Relaxed crystal structures

Ba2Ga2O5 (Pbca), relaxed in HSE06:
{"group": "Pbca", "cell": {"a": 9.79, "b": 11.103, "c": 10.575}, "sites": [["Ba", "8c", -0.0046, 0.1972, -0.0101], ["Ba", "8c", 0.2507, 0.2066, 0.2402], ["Ga", "8c", 0.0571, 0.0432, 0.7111], ["Ga", "8c", 0.2157, 0.5208, 0.9547], ["O", "8c", -0.0053, 0.6989, 0.762], ["O", "8c", 0.0757, 0.0514, 0.3633], ["O", "8c", 0.1184, 0.5232, 0.3685], ["O", "8c", 0.2174, 0.0469, 0.6149], ["O", "8c", 0.2321, 0.6834, 0.9777]]}

Ca2Ga2O5 (Pbca), relaxed in HSE06:
{"group": "Pbca", "cell": {"a": 9.219, "b": 10.502, "c": 9.518}, "sites": [["Ca", "8c", 0.0012, 0.2528, 0.003], ["Ca", "8c", 0.2459, 0.2333, 0.2528], ["Ga", "8c", 0.0297, 0.0267, 0.7415], ["Ga", "8c", 0.242, 0.5021, 0.9763], ["O", "8c", 0.0165, 0.6943, 0.7328], ["O", "8c", 0.0925, 0.0689, 0.3685], ["O", "8c", 0.0977, 0.5719, 0.3894], ["O", "8c", 0.2029, 0.0662, 0.648], ["O", "8c", 0.2505, 0.6763, 0.9935]]}

Sr2In2O5 (Pbcm), relaxed in HSE06:
{"group": "Pbcm", "cell": {"a": 5.831, "b": 10.537, "c": 9.094}, "sites": [["Sr", "4a", 0, 0, 0], ["Sr", "4d", 0.0858, 0.2438, 0.25], ["In", "4c", 0.5612, 0.25, 0], ["In", "4d", 0.4826, 0.5073, 0.25], ["O", "4c", 0.9092, 0.25, 0], ["O", "4d", 0.1312, 0.5027, 0.25], ["O", "4d", 0.4382, 0.8175, 0.25], ["O", "8e", 0.3576, 0.1048, 0.0796]]}

Ba2Al2O5 (Pbca), relaxed in HSE06:
{"group": "Pbca", "cell": {"a": 9.687, "b": 11.056, "c": 10.334}, "sites": [["Ba", "8c", 0.0004, 0.1967, -0.0048], ["Ba", "8c", 0.2554, 0.2094, 0.238], ["Al", "8c", 0.0599, 0.0446, 0.7122], ["Al", "8c", 0.2118, 0.5195, 0.9495], ["O", "8c", -0.0109, 0.6942, 0.7562], ["O", "8c", 0.078, 0.0403, 0.3515], ["O", "8c", 0.1271, 0.5183, 0.3641], ["O", "8c", 0.2024, 0.0498, 0.6036], ["O", "8c", 0.2249, 0.676, 0.976]]}
